Relaxed structures: CuTiGe

In CuTiGe, one Ge atom in 18 was replaced by Al, Ga or Bi. All runs used one cell of 54 atoms, in which the atoms and the lattice relaxed.

CuTiGe (I4/mmm), relaxed in r2SCAN+D3(BJ):
{"group": "I4/mmm", "cell": {"a": 3.609, "c": 13.052}, "sites": [["Cu", "4c", 0, 0.5, 0], ["Ge", "4e", 0, 0, 0.367], ["Ti", "4e", 0, 0, 0.1697]]}

CuTiGe (I4/mmm), relaxed in HSE06:
{"group": "I4/mmm", "cell": {"a": 3.625, "c": 13.249}, "sites": [["Cu", "4c", 0, 0.5, 0], ["Ge", "4e", 0, 0, 0.3657], ["Ti", "4e", 0, 0, 0.1705]]}

Al substituting for Ge in CuTiGe (I4/mmm), 1 in 18, relaxed in r2SCAN:
{"group": "I4mm", "cell": {"a": 10.91, "c": 13.137}, "sites": [["Al", "2a", 0, 0, 0.9591], ["Cu", "4b", 0, 0.5, 0.3335], ["Cu", "8d", 0, 0.166, 0.3334], ["Cu", "8d", 0, 0.1681, 0.8333], ["Cu", "16e", 0.1653, 0.3328, 0.3332], ["Ge", "2a", 0, 0, 0.7025], ["Ge", "8c", 0.1661, 0.1661, 0.4668], ["Ge", "8c", 0.1667, 0.1667, 0.2006], ["Ge", "8d", 0, 0.332, 0.9665], ["Ge", "8d", 0, 0.3335, 0.7002], ["Ti", "2a", 0, 0, 0.1631], ["Ti", "2a", 0, 0, 0.5042], ["Ti", "8c", 0.1667, 0.1667, 0.6642], ["Ti", "8c", 0.1692, 0.1692, 0.0033], ["Ti", "8d", 0, 0.333, 0.1637], ["Ti", "8d", 0, 0.3338, 0.5025]]}

Al substituting for Ge in CuTiGe (I4/mmm), 1 in 18, relaxed in PBEsol:
{"group": "I4mm", "cell": {"a": 10.846, "c": 13.044}, "sites": [["Al", "2a", 0, 0, 0.9601], ["Cu", "4b", 0, 0.5, 0.3335], ["Cu", "8d", 0, 0.1662, 0.3334], ["Cu", "8d", 0, 0.1679, 0.8332], ["Cu", "16e", 0.1655, 0.3329, 0.3332], ["Ge", "2a", 0, 0, 0.7025], ["Ge", "8c", 0.166, 0.166, 0.4665], ["Ge", "8c", 0.1667, 0.1667, 0.2008], ["Ge", "8d", 0, 0.332, 0.9662], ["Ge", "8d", 0, 0.3335, 0.7004], ["Ti", "2a", 0, 0, 0.1636], ["Ti", "2a", 0, 0, 0.5045], ["Ti", "8c", 0.1667, 0.1667, 0.6638], ["Ti", "8c", 0.1694, 0.1694, 0.0036], ["Ti", "8d", 0, 0.3331, 0.1634], ["Ti", "8d", 0, 0.3339, 0.5028]]}

Al substituting for Ge in CuTiGe (I4/mmm), 1 in 18, relaxed in r2SCAN+D3(BJ):
{"group": "I4mm", "cell": {"a": 10.835, "c": 13.055}, "sites": [["Al", "2a", 0, 0, 0.9593], ["Cu", "4b", 0, 0.5, 0.3335], ["Cu", "8d", 0, 0.166, 0.3334], ["Cu", "8d", 0, 0.168, 0.8333], ["Cu", "16e", 0.1654, 0.3328, 0.3332], ["Ge", "2a", 0, 0, 0.7025], ["Ge", "8c", 0.1661, 0.1661, 0.4667], ["Ge", "8c", 0.1667, 0.1667, 0.2006], ["Ge", "8d", 0, 0.332, 0.9664], ["Ge", "8d", 0, 0.3335, 0.7003], ["Ti", "2a", 0, 0, 0.1628], ["Ti", "2a", 0, 0, 0.5045], ["Ti", "8c", 0.1667, 0.1667, 0.6639], ["Ti", "8c", 0.1691, 0.1691, 0.0036], ["Ti", "8d", 0, 0.333, 0.1635], ["Ti", "8d", 0, 0.3338, 0.5027]]}

Al substituting for Ge in CuTiGe (I4/mmm), 1 in 18, relaxed in HSE06:
{"group": "I4mm", "cell": {"a": 10.882, "c": 13.256}, "sites": [["Al", "2a", 0, 0, 0.9604], ["Cu", "4b", 0, 0.5, 0.3335], ["Cu", "8d", 0, 0.1659, 0.3335], ["Cu", "8d", 0, 0.1681, 0.8331], ["Cu", "16e", 0.1652, 0.3327, 0.3332], ["Ge", "2a", 0, 0, 0.7012], ["Ge", "8c", 0.166, 0.166, 0.4681], ["Ge", "8c", 0.1667, 0.1667, 0.1994], ["Ge", "8d", 0, 0.3317, 0.9676], ["Ge", "8d", 0, 0.3335, 0.699], ["Ti", "2a", 0, 0, 0.1617], ["Ti", "2a", 0, 0, 0.5055], ["Ti", "8c", 0.1667, 0.1667, 0.6631], ["Ti", "8c", 0.1695, 0.1695, 0.0045], ["Ti", "8d", 0, 0.333, 0.1626], ["Ti", "8d", 0, 0.3338, 0.5036]]}

Ga substituting for Ge in CuTiGe (I4/mmm), 1 in 18, relaxed in r2SCAN:
{"group": "I4mm", "cell": {"a": 10.905, "c": 13.135}, "sites": [["Cu", "4b", 0, 0.5, 0.3335], ["Cu", "8d", 0, 0.1663, 0.3334], ["Cu", "8d", 0, 0.1672, 0.8334], ["Cu", "16e", 0.1659, 0.333, 0.3332], ["Ga", "2a", 0, 0, 0.9642], ["Ge", "2a", 0, 0, 0.7016], ["Ge", "8c", 0.1664, 0.1664, 0.4666], ["Ge", "8c", 0.1667, 0.1667, 0.2003], ["Ge", "8d", 0, 0.3323, 0.9664], ["Ge", "8d", 0, 0.3333, 0.7003], ["Ti", "2a", 0, 0, 0.1639], ["Ti", "2a", 0, 0, 0.5035], ["Ti", "8c", 0.1667, 0.1667, 0.664], ["Ti", "8c", 0.1681, 0.1681, 0.0028], ["Ti", "8d", 0, 0.3331, 0.1637], ["Ti", "8d", 0, 0.3337, 0.5026]]}

Ga substituting for Ge in CuTiGe (I4/mmm), 1 in 18, relaxed in PBEsol:
{"group": "I4mm", "cell": {"a": 10.84, "c": 13.042}, "sites": [["Cu", "4b", 0, 0.5, 0.3335], ["Cu", "8d", 0, 0.1664, 0.3334], ["Cu", "8d", 0, 0.1671, 0.8333], ["Cu", "16e", 0.1661, 0.333, 0.3332], ["Ga", "2a", 0, 0, 0.9644], ["Ge", "2a", 0, 0, 0.7017], ["Ge", "8c", 0.1663, 0.1663, 0.4663], ["Ge", "8c", 0.1666, 0.1666, 0.2006], ["Ge", "8d", 0, 0.3323, 0.9662], ["Ge", "8d", 0, 0.3333, 0.7005], ["Ti", "2a", 0, 0, 0.1638], ["Ti", "2a", 0, 0, 0.5039], ["Ti", "8c", 0.1667, 0.1667, 0.6635], ["Ti", "8c", 0.1681, 0.1681, 0.0032], ["Ti", "8d", 0, 0.3332, 0.1634], ["Ti", "8d", 0, 0.3338, 0.5029]]}

Ga substituting for Ge in CuTiGe (I4/mmm), 1 in 18, relaxed in r2SCAN+D3(BJ):
{"group": "I4mm", "cell": {"a": 10.83, "c": 13.053}, "sites": [["Cu", "4b", 0, 0.5, 0.3335], ["Cu", "8d", 0, 0.1663, 0.3334], ["Cu", "8d", 0, 0.1671, 0.8334], ["Cu", "16e", 0.166, 0.333, 0.3332], ["Ga", "2a", 0, 0, 0.9643], ["Ge", "2a", 0, 0, 0.7016], ["Ge", "8c", 0.1664, 0.1664, 0.4665], ["Ge", "8c", 0.1667, 0.1667, 0.2004], ["Ge", "8d", 0, 0.3323, 0.9663], ["Ge", "8d", 0, 0.3333, 0.7004], ["Ti", "2a", 0, 0, 0.1636], ["Ti", "2a", 0, 0, 0.5038], ["Ti", "8c", 0.1667, 0.1667, 0.6637], ["Ti", "8c", 0.168, 0.168, 0.0031], ["Ti", "8d", 0, 0.3331, 0.1635], ["Ti", "8d", 0, 0.3337, 0.5028]]}

Ga substituting for Ge in CuTiGe (I4/mmm), 1 in 18, relaxed in HSE06:
{"group": "I4mm", "cell": {"a": 10.879, "c": 13.254}, "sites": [["Cu", "4b", 0, 0.5, 0.3334], ["Cu", "8d", 0, 0.1663, 0.3334], ["Cu", "8d", 0, 0.1673, 0.8332], ["Cu", "16e", 0.1659, 0.3329, 0.3332], ["Ga", "2a", 0, 0, 0.9656], ["Ge", "2a", 0, 0, 0.7003], ["Ge", "8c", 0.1663, 0.1663, 0.4679], ["Ge", "8c", 0.1667, 0.1667, 0.1992], ["Ge", "8d", 0, 0.3321, 0.9676], ["Ge", "8d", 0, 0.3333, 0.699], ["Ti", "2a", 0, 0, 0.1628], ["Ti", "2a", 0, 0, 0.5047], ["Ti", "8c", 0.1667, 0.1667, 0.6629], ["Ti", "8c", 0.1684, 0.1684, 0.004], ["Ti", "8d", 0, 0.3332, 0.1627], ["Ti", "8d", 0, 0.3337, 0.5036]]}

Bi substituting for Ge in CuTiGe (I4/mmm), 1 in 18, relaxed in r2SCAN:
{"group": "I4mm", "cell": {"a": 10.959, "c": 13.196}, "sites": [["Bi", "2a", 0, 0, 0.9725], ["Cu", "4b", 0, 0.5, 0.3329], ["Cu", "8d", 0, 0.1684, 0.3339], ["Cu", "8d", 0, 0.1714, 0.828], ["Cu", "16e", 0.1664, 0.3333, 0.3334], ["Ge", "2a", 0, 0, 0.6993], ["Ge", "8c", 0.1641, 0.1641, 0.4659], ["Ge", "8c", 0.1672, 0.1672, 0.2013], ["Ge", "8d", 0, 0.334, 0.9663], ["Ge", "8d", 0, 0.3347, 0.699], ["Ti", "2a", 0, 0, 0.1778], ["Ti", "2a", 0, 0, 0.5027], ["Ti", "8c", 0.1667, 0.1667, 0.6634], ["Ti", "8c", 0.1753, 0.1753, 0.0046], ["Ti", "8d", 0, 0.3334, 0.5023], ["Ti", "8d", 0, 0.3335, 0.1641]]}

Bi substituting for Ge in CuTiGe (I4/mmm), 1 in 18, relaxed in PBEsol:
{"group": "I4mm", "cell": {"a": 10.892, "c": 13.103}, "sites": [["Bi", "2a", 0, 0, 0.9729], ["Cu", "4b", 0, 0.5, 0.3329], ["Cu", "8d", 0, 0.1683, 0.3337], ["Cu", "8d", 0, 0.171, 0.8282], ["Cu", "16e", 0.1665, 0.3334, 0.3334], ["Ge", "2a", 0, 0, 0.6995], ["Ge", "8c", 0.164, 0.164, 0.4656], ["Ge", "8c", 0.1673, 0.1673, 0.2015], ["Ge", "8d", 0, 0.3339, 0.966], ["Ge", "8d", 0, 0.3347, 0.6992], ["Ti", "2a", 0, 0, 0.1777], ["Ti", "2a", 0, 0, 0.5031], ["Ti", "8c", 0.1667, 0.1667, 0.6628], ["Ti", "8c", 0.1753, 0.1753, 0.0051], ["Ti", "8d", 0, 0.3333, 0.5027], ["Ti", "8d", 0, 0.3334, 0.1636]]}

Bi substituting for Ge in CuTiGe (I4/mmm), 1 in 18, relaxed in r2SCAN+D3(BJ):
{"group": "I4mm", "cell": {"a": 10.884, "c": 13.112}, "sites": [["Bi", "2a", 0, 0, 0.9727], ["Cu", "4b", 0, 0.5, 0.3329], ["Cu", "8d", 0, 0.1684, 0.3338], ["Cu", "8d", 0, 0.1712, 0.8282], ["Cu", "16e", 0.1665, 0.3334, 0.3334], ["Ge", "2a", 0, 0, 0.6994], ["Ge", "8c", 0.1641, 0.1641, 0.4657], ["Ge", "8c", 0.1672, 0.1672, 0.2014], ["Ge", "8d", 0, 0.334, 0.9662], ["Ge", "8d", 0, 0.3347, 0.699], ["Ti", "2a", 0, 0, 0.1776], ["Ti", "2a", 0, 0, 0.5029], ["Ti", "8c", 0.1667, 0.1667, 0.663], ["Ti", "8c", 0.1753, 0.1753, 0.0049], ["Ti", "8d", 0, 0.3333, 0.5026], ["Ti", "8d", 0, 0.3335, 0.1637]]}

Bi substituting for Ge in CuTiGe (I4/mmm), 1 in 18, relaxed in HSE06:
{"group": "I4mm", "cell": {"a": 10.929, "c": 13.313}, "sites": [["Bi", "2a", 0, 0, 0.9723], ["Cu", "4b", 0, 0.5, 0.3329], ["Cu", "8d", 0, 0.1681, 0.3338], ["Cu", "8d", 0, 0.1711, 0.8281], ["Cu", "16e", 0.1665, 0.3333, 0.3335], ["Ge", "2a", 0, 0, 0.6979], ["Ge", "8c", 0.1641, 0.1641, 0.467], ["Ge", "8c", 0.1671, 0.1671, 0.2002], ["Ge", "8d", 0, 0.3341, 0.9676], ["Ge", "8d", 0, 0.3346, 0.6979], ["Ti", "2a", 0, 0, 0.1756], ["Ti", "2a", 0, 0, 0.5038], ["Ti", "8c", 0.1667, 0.1667, 0.6621], ["Ti", "8c", 0.1751, 0.1751, 0.0059], ["Ti", "8d", 0, 0.3333, 0.5036], ["Ti", "8d", 0, 0.3335, 0.1628]]}
